Relaxed structures from a DFT study of an N dangling bond (backed by two Si and one Ga) near the interface of Si3N4 on the polar faces of Al0.25Ga0.75N

They can include metastable forms and reference structures, such as a clean host or a free molecule. Learned potentials proposed many of the starting structures, and made any amorphous part.

A periodic cell (Al40Ga110H41N292Si100, net moment 1 μB), relaxed in HSE06:
583
Lattice="11.0371 11.4701 0 -11.9201 11.4701 0 -0.3003 -0.2072 23.7841" pbc="T T T"
H -4.186 10.318 0.02
H 7.298 10.316 0.019
N 0.039 6.633 0.532
N -1.722 12.673 0.472
N 9.757 12.672 0.473
N -0.402 18.103 0.532
N -2.305 4.41 0.676
N -2.747 15.881 0.677
N 0.751 3.524 0.835
N 2.123 8.902 0.845
N -0.916 9.683 0.827
N -7.173 11.077 0.77
N 4.304 11.077 0.768
N -4.928 13.452 0.801
N 6.55 13.452 0.8
N -8.088 14.186 0.831
N 3.389 14.186 0.829
N 0.309 14.994 0.834
N -5.831 16.498 0.764
N 5.647 16.497 0.762
N 1.682 20.372 0.846
N -1.357 21.153 0.828
N -3.173 7.374 0.919
N -6.234 8.043 0.915
N 5.244 8.043 0.914
N -3.615 18.844 0.919
N 3.1 5.808 0.963
N -4.008 10.422 1.007
N 7.472 10.422 1.006
N -10.283 11.888 0.958
N 1.194 11.887 0.957
N 2.658 17.278 0.963
Ga -3.176 13.97 1.242
Ga 8.302 13.969 1.242
Ga -1.338 7.859 1.333
Al -2.227 10.971 1.318
Al 9.252 10.971 1.319
Ga -1.78 19.33 1.333
Al 0.406 1.68 1.355
Ga -0.527 4.874 1.392
Ga -3.646 5.575 1.44
Ga 1.787 7.052 1.373
Al 0.839 10.191 1.423
Ga -5.382 11.746 1.423
Ga 6.096 11.745 1.421
Ga -8.556 12.365 1.435
Ga 2.921 12.365 1.434
Al -0.036 13.15 1.354
Ga -6.233 14.663 1.397
Ga 5.245 14.662 1.395
Ga -0.968 16.344 1.392
Ga -4.086 17.045 1.441
Ga 1.346 18.523 1.373
Al 0.398 21.661 1.424
Ga 2.579 4.096 1.457
Al 4.764 6.27 1.453
Ga -4.491 8.632 1.545
Ga 6.988 8.633 1.544
Ga -7.577 9.331 1.496
Ga 3.901 9.331 1.494
Ga 2.137 15.566 1.456
Al 4.322 17.74 1.453
N -2.251 10.938 3.235
N 9.228 10.939 3.236
N 0.358 1.758 3.272
N -2.686 2.517 3.251
N -0.514 4.848 3.306
N -1.376 7.842 3.293
N 0.862 10.077 3.33
N -0.084 13.228 3.271
N -3.128 13.987 3.252
N -0.956 16.319 3.306
N -1.817 19.313 3.293
N 0.42 21.547 3.331
N 2.575 4.055 3.404
N -3.653 5.548 3.364
N -6.652 6.33 3.374
N 4.827 6.33 3.374
N 1.733 7.114 3.37
N -7.58 9.323 3.421
N 3.898 9.322 3.42
N -5.393 11.676 3.371
N 6.086 11.676 3.369
N -8.425 12.426 3.383
N 3.053 12.426 3.381
N -6.258 14.793 3.356
N 5.22 14.793 3.354
N 2.133 15.526 3.403
N -4.094 17.019 3.365
N 1.291 18.584 3.37
N -4.529 8.615 3.452
N 6.949 8.615 3.452
Ga -1.38 1.244 3.941
Ga -2.275 4.288 3.949
Al 3.042 5.83 3.918
Ga -0.931 9.648 3.93
Ga -10.232 11.919 3.916
Ga 1.246 11.918 3.914
Ga -1.822 12.714 3.94
Ga -4.921 13.484 3.927
Ga 6.557 13.484 3.925
Ga -2.717 15.758 3.949
Al 2.6 17.3 3.917
Ga -1.373 21.119 3.931
Ga 0.803 3.522 3.964
Ga -0.033 6.608 3.991
Ga -3.147 7.342 3.977
Al -6.262 8.079 4.014
Al 5.216 8.08 4.013
Al 2.139 8.854 3.997
Ga -4.024 10.436 3.97
Ga 7.454 10.436 3.969
Ga -7.133 11.144 4.036
Ga 4.345 11.144 4.033
Ga -8.016 14.226 3.988
Ga 3.462 14.226 3.986
Ga 0.362 14.992 3.963
Al -5.831 16.527 3.974
Al 5.648 16.527 3.973
Ga -0.474 18.079 3.991
Ga -3.589 18.813 3.977
Al 1.698 20.325 3.998
N 3 5.843 5.846
N 2.559 17.313 5.846
N -1.38 1.227 5.893
N 0.776 3.544 5.919
N -2.225 4.3 5.899
N -0.03 6.558 5.941
N -3.142 7.359 5.913
N -6.284 8.129 5.894
N 5.194 8.129 5.893
N -9.312 8.852 5.899
N 2.165 8.852 5.898
N -0.942 9.65 5.881
N -4.054 10.455 5.921
N 7.424 10.455 5.92
N -10.223 11.931 5.891
N 1.254 11.931 5.889
N -1.821 12.697 5.893
N -4.93 13.428 5.9
N 6.548 13.428 5.898
N -8.024 14.22 5.93
N 3.455 14.22 5.928
N 0.334 15.015 5.918
N -2.667 15.77 5.899
N -5.811 16.513 5.859
N 5.667 16.513 5.858
N -0.472 18.029 5.941
N -3.584 18.831 5.913
N -1.383 21.121 5.882
N -7.108 11.129 5.987
N 4.37 11.129 5.984
Ga -2.716 2.498 6.511
Ga 2.571 4.051 6.52
Al -0.495 4.801 6.522
Ga -3.604 5.557 6.496
Ga -6.704 6.319 6.514
Ga 4.775 6.32 6.514
Al 1.723 7.093 6.489
Ga -1.364 7.873 6.533
Ga -4.501 8.644 6.505
Ga 6.977 8.645 6.504
Al -7.582 9.364 6.524
Al 3.896 9.364 6.522
Ga -10.645 10.147 6.547
Ga 0.833 10.146 6.546
Ga -2.265 10.917 6.542
Ga 9.212 10.917 6.542
Al -5.37 11.683 6.532
Al 6.107 11.684 6.529
Ga -3.156 13.969 6.511
Ga -6.25 14.729 6.532
Ga 5.228 14.728 6.531
Ga 2.129 15.522 6.519
Al -0.936 16.272 6.521
Ga -4.045 17.028 6.497
Al 1.282 18.564 6.489
Ga -1.806 19.344 6.532
Ga 0.387 1.737 6.556
Ga -8.465 12.434 6.564
Ga 3.012 12.434 6.561
Ga -0.055 13.208 6.555
N -0.486 4.788 8.418
N -3.65 5.552 8.432
N 1.728 7.094 8.38
N -4.53 8.625 8.449
N 6.946 8.627 8.448
N -7.553 9.328 8.415
N 3.924 9.328 8.412
N -5.378 11.684 8.437
N 6.097 11.686 8.434
N -0.927 16.261 8.417
N -4.092 17.024 8.432
N 1.286 18.565 8.38
N 0.42 1.699 8.527
N -2.72 2.501 8.453
N 2.613 4.006 8.482
N -6.65 6.314 8.473
N 4.828 6.315 8.473
N -1.371 7.909 8.474
N -10.631 10.19 8.52
N 0.847 10.19 8.518
N -2.263 10.914 8.493
N 9.213 10.914 8.494
N -8.492 12.469 8.528
N 2.982 12.471 8.524
N -0.023 13.171 8.526
N -3.16 13.972 8.453
N -6.287 14.754 8.49
N 5.191 14.753 8.489
N 2.171 15.478 8.48
N -1.813 19.381 8.474
Ga -2.278 4.309 9.027
Al -5.371 5.031 9.05
Ga -0.037 6.601 9.024
Ga -3.163 7.357 9.016
Al -6.252 8.088 9.028
Al 5.224 8.089 9.027
Ga -2.72 15.781 9.027
Al -5.812 16.503 9.05
Ga -0.479 18.073 9.024
Ga -3.606 18.83 9.015
Ga -1.389 1.235 9.107
Ga 0.845 3.515 9.129
Ga 3.023 5.814 9.089
Ga -9.323 8.856 9.108
Ga 2.155 8.856 9.107
Ga -4.045 10.406 9.086
Ga 7.428 10.409 9.083
Ga -7.162 11.131 9.066
Ga 4.312 11.133 9.062
Ga -1.831 12.705 9.11
Ga -4.936 13.47 9.088
Ga 6.54 13.468 9.09
Al -8.02 14.228 9.102
Al 3.457 14.228 9.1
Ga 0.403 14.986 9.127
Ga 2.582 17.284 9.088
Ga -0.917 9.692 9.19
Al -10.199 11.923 9.167
Al 1.277 11.923 9.165
Ga -1.359 21.164 9.189
N -5.349 4.998 10.943
N -0.017 6.638 10.948
N -3.134 7.377 10.924
N -6.264 8.082 10.916
N 5.212 8.084 10.915
N -2.724 15.785 10.95
N -5.791 16.471 10.944
N -0.459 18.113 10.947
N -3.577 18.853 10.923
N -2.281 4.31 10.951
N 2.966 5.84 11.037
N -4.036 10.406 11.05
N 7.431 10.411 11.046
N -7.201 11.043 11.011
N 4.266 11.046 11.002
N -8.014 14.234 11.004
N 3.461 14.235 11
N 2.524 17.312 11.036
N -1.408 1.294 11.051
N 0.823 3.495 11.127
N -9.299 8.806 11.076
N 2.178 8.804 11.075
N -10.226 11.921 11.091
N 1.245 11.921 11.088
N -1.85 12.766 11.053
N 6.597 13.449 11.06
N -4.881 13.451 11.058
N 0.379 14.97 11.123
N -0.917 9.749 11.208
N -1.361 21.225 11.208
Ga -0.509 4.862 11.525
Ga -0.952 16.337 11.524
Al 0.357 1.707 11.645
Al -2.691 2.577 11.576
Ga -3.616 5.616 11.581
Ga -6.694 6.268 11.556
Ga 4.783 6.271 11.557
Ga -1.379 7.895 11.604
Ga -4.491 8.592 11.566
Ga 6.982 8.597 11.563
Al -7.55 9.259 11.599
Al 3.926 9.264 11.599
Ga -5.438 11.636 11.585
Ga 6.023 11.637 11.591
Al -0.087 13.181 11.643
Al -3.133 14.05 11.577
Ga -6.248 14.699 11.626
Ga 5.227 14.697 11.627
Ga -4.058 17.092 11.579
Ga -1.822 19.371 11.601
Al 1.669 7.07 11.675
Ga -8.436 12.434 11.703
Ga 3.034 12.435 11.702
Al 1.227 18.541 11.674
Ga 2.606 4.057 11.781
Ga -2.329 11.021 11.77
Ga 9.131 11.027 11.753
Ga 2.163 15.528 11.779
Ga -10.534 10.116 11.865
Ga 0.943 10.115 11.866
H 0.24 1.506 13.223
H -0.207 12.992 13.221
H -8.179 12.582 13.286
H 3.269 12.592 13.284
N -2.537 2.942 13.382
N -5.783 11.521 13.431
N 5.651 11.493 13.424
N -3.002 14.441 13.382
N -0.682 5.192 13.452
N -3.403 5.762 13.495
N -6.471 6.1 13.455
N 5.009 6.106 13.455
N 1.387 7.152 13.547
N -1.492 7.801 13.494
N -4.503 8.27 13.452
N 6.971 8.286 13.452
N -1.128 16.677 13.45
N -3.849 17.252 13.494
N 0.944 18.628 13.546
N -1.935 19.291 13.495
N -7.424 8.685 13.554
N 4.049 8.689 13.553
N 2.953 4.277 13.659
N -2.974 11.559 13.715
N -6.339 14.615 13.737
N 5.126 14.607 13.731
N 2.504 15.751 13.656
N -9.906 9.832 13.815
N 1.563 9.83 13.81
N 8.576 11.473 13.808
H -0.018 4.527 13.875
Si -2.327 4.561 13.928
H 4.254 9.622 13.943
H -5.369 14.879 13.941
H 6.095 14.861 13.947
H -0.467 16.011 13.877
Si -2.773 16.054 13.93
Si -3.087 7.404 14.007
Si -5.992 7.609 14.041
Si 5.482 7.618 14.041
H -7.224 9.613 13.957
Si -3.532 18.891 14.006
Si -0.219 6.834 14.114
Si -0.663 18.316 14.113
Si -7.369 16.126 14.218
Si 4.104 16.119 14.214
H 0.454 2.647 14.307
Si 2.374 8.348 14.312
H 0.005 14.125 14.303
Si 1.936 19.816 14.313
H 9.314 10.981 14.36
Si -4.51 11.2 14.529
Si 6.951 11.194 14.488
Si -6.295 12.847 14.472
Si 5.163 12.822 14.453
Si -3.09 13.226 14.566
Si 8.398 13.195 14.567
N 0.558 3.386 15.011
N 0.108 14.869 15.003
Si 2.177 3.905 15.125
Si -10.58 10.605 15.111
Si 0.871 10.602 15.099
N 6.818 12.86 15.149
Si 1.727 15.38 15.121
N -4.654 12.871 15.196
N -10.389 12.276 15.379
N 1.066 12.275 15.37
N -0.83 10.65 15.52
N -1.245 22.125 15.531
N -2.273 4.314 15.595
N -2.716 15.8 15.595
N -3.022 7.841 15.716
N -8.544 14.214 15.706
N 2.916 14.213 15.704
N -3.464 19.332 15.713
N -1.377 1.838 15.764
N -5.797 7.655 15.753
N 5.679 7.66 15.753
N -4.891 10.174 15.799
N 6.579 10.184 15.788
N -7.252 11.945 15.766
N 4.209 11.949 15.766
N -1.83 13.322 15.756
N -0.391 6.784 15.866
N -7.221 16.31 15.95
N 4.251 16.304 15.946
N -0.835 18.265 15.865
Si -0.861 3.459 16.024
N -8.675 8.05 16.005
N 2.799 8.049 16.003
Si -1.305 14.938 16.021
Si -0.095 0.811 16.134
Si -0.568 12.269 16.111
Si -8.893 12.654 16.142
Si 2.564 12.652 16.136
H -2.439 5.104 16.202
H -2.88 16.586 16.208
N 1.943 5.253 16.253
Si -4.446 8.579 16.295
Si 7.025 8.595 16.29
N 1.498 16.729 16.251
Si -1.677 7.579 16.747
Si -7.112 7.932 16.746
Si 4.362 7.938 16.746
N -10.198 10.024 16.749
N 1.265 10.021 16.738
Si -2.122 19.058 16.747
Si -6.212 10.868 16.786
Si 5.258 10.873 16.774
Si -7.388 14.82 16.845
Si 4.079 14.813 16.838
H -5.504 13.533 16.933
H 5.962 13.529 16.926
Si 0.487 5.75 17.005
Si 0.043 17.226 17.004
Si 3.435 5.399 17.056
Si -0.387 10.201 17.137
Si 2.99 16.866 17.055
Si -0.811 21.673 17.15
Si -8.974 9.163 17.446
Si 2.494 9.168 17.438
N -7.242 9.579 17.377
N 4.228 9.584 17.373
N -0.413 4.214 17.467
N -0.858 15.69 17.466
N -6.236 13.832 17.583
N 5.236 13.832 17.578
H -4.671 6.053 17.699
H -5.115 17.527 17.697
N -1.189 8.913 17.787
N -0.607 11.787 17.846
N -9.326 12.83 17.787
N 2.133 12.829 17.783
N -1.626 20.39 17.788
N -0.145 0.318 17.859
N -2.079 6.429 17.944
N -2.524 17.907 17.942
N 4.047 6.709 17.951
N -4.404 8.767 18.009
N 7.073 8.775 18.005
N -5.082 11.593 18.037
N 6.393 11.597 18.031
N 3.604 18.176 17.95
N 3.493 4.011 18.061
N 3.044 15.478 18.058
H -9.89 12.096 18.186
H 1.556 12.101 18.175
N 0.6 6.748 18.438
N 0.157 18.222 18.438
H -3.179 13.621 18.521
H 8.296 13.617 18.533
Si -3.55 5.995 18.652
Si -4.116 10.361 18.733
Si 7.36 10.368 18.729
Si -3.994 17.47 18.65
Si -9.246 14.204 18.797
Si 2.224 14.201 18.793
Si -1.42 3.894 18.904
Si -1.862 15.366 18.904
N -1.83 2.213 18.977
Si -6.021 12.755 19.014
Si 5.452 12.756 19.009
N -2.275 13.685 18.977
N -3.126 4.432 19.201
Si -0.913 6.516 19.228
N -9.372 8.848 19.184
N 2.102 8.85 19.179
N -3.568 15.907 19.199
Si -1.356 17.989 19.226
Si -1.117 0.689 19.274
Si -1.563 12.158 19.269
N -2.508 10.674 19.354
N 8.971 10.678 19.35
Si -1.375 9.299 19.484
Si -1.818 20.773 19.486
Si -4.982 8.125 19.571
Si 6.496 8.131 19.567
Si 4.268 6.285 19.671
Si 3.825 17.752 19.67
N 1.302 3.034 19.826
Si 1.599 7.27 19.783
N -6.943 11.408 19.813
N 4.533 11.408 19.81
N 0.856 14.504 19.826
Si 1.156 18.739 19.785
N -0.548 4.981 19.932
N -0.991 16.454 19.931
N -8.103 13.766 19.978
N 3.371 13.765 19.972
N -6.501 16.381 20.028
N 4.976 16.38 20.026
N 2.559 5.866 20.125
N -3.984 6.862 20.103
N -6.59 7.927 20.12
N 4.89 7.931 20.119
N 2.116 17.334 20.124
N -4.427 18.337 20.1
N -1.586 7.777 20.169
N -4.844 9.754 20.172
N 6.636 9.759 20.169
N -5.524 13.96 20.226
N 5.95 13.959 20.223
N -2.028 19.25 20.169
Si -4.378 4.058 20.294
Si -4.818 15.531 20.294
N -0.031 9.893 20.435
Si -9.763 10.066 20.422
Si 1.713 10.067 20.419
N -9.784 11.793 20.358
N 1.691 11.793 20.357
N -0.471 21.364 20.435
Si 1.124 4.662 20.467
Si 0.681 16.132 20.467
Si 4.779 9.745 20.65
Si -7.027 14.842 20.613
Si 4.447 14.841 20.609
Si -6.698 9.743 20.653
Si -8.151 12.205 20.655
Si 3.324 12.205 20.652
Si 1.126 1.603 20.905
Si 0.681 13.073 20.904
N -0.491 0.938 20.997
H -0.39 10.705 20.951
N -0.937 12.408 20.994
H -0.828 22.177 20.951
Si -2.789 7.375 21.32
H 0.146 8.224 21.347
Si -3.233 18.848 21.319
H -0.297 19.694 21.347
N 0.692 7.365 21.397
N 0.25 18.836 21.398
N -8.341 9.892 21.518
N 3.136 9.893 21.515
Si -4.219 10.091 21.768
Si 7.258 10.094 21.767
N -4.135 4.324 22.033
N -3.549 11.745 22.021
N 7.931 11.748 22.02
N -4.576 15.798 22.033
N 0.771 4.83 22.181
N -1.936 6.03 22.212
N -3.283 8.742 22.177
N 8.195 8.745 22.176
N 0.328 16.3 22.181
N -2.379 17.502 22.212
N -5.95 10.149 22.255
N 5.527 10.152 22.253
H -4.354 12.293 22.341
H 7.126 12.298 22.336
N -7.855 12.412 22.332
N 3.621 12.413 22.329
N -7.415 15.115 22.268
N 4.061 15.115 22.265
Si -1.669 1.255 22.376
N 1.665 2.298 22.395
N -1.372 3.035 22.383
H -6.019 6.139 22.392
H 5.458 6.141 22.394
Si -2.111 12.725 22.374
N 1.221 13.768 22.393
N -1.815 14.506 22.382
Si -0.17 6.24 22.491
Si -0.613 17.711 22.491
Si -2.524 4.406 22.687
Si -2.965 15.877 22.687
Si -7.429 10.829 22.805
Si 4.048 10.83 22.802
Si -6.16 16.222 22.792
Si 5.317 16.22 22.79
Si 0.366 3.35 22.895
Si -8.501 13.884 22.895
Si 2.975 13.884 22.893
Si -0.077 14.821 22.894
H 1.891 8.683 23.609
H -1.263 9.458 23.589
H 1.45 20.154 23.611
H -1.703 20.929 23.59
H -3.527 7.332 23.694
H -6.504 7.888 23.68
H 4.975 7.887 23.679
H -3.968 18.801 23.694
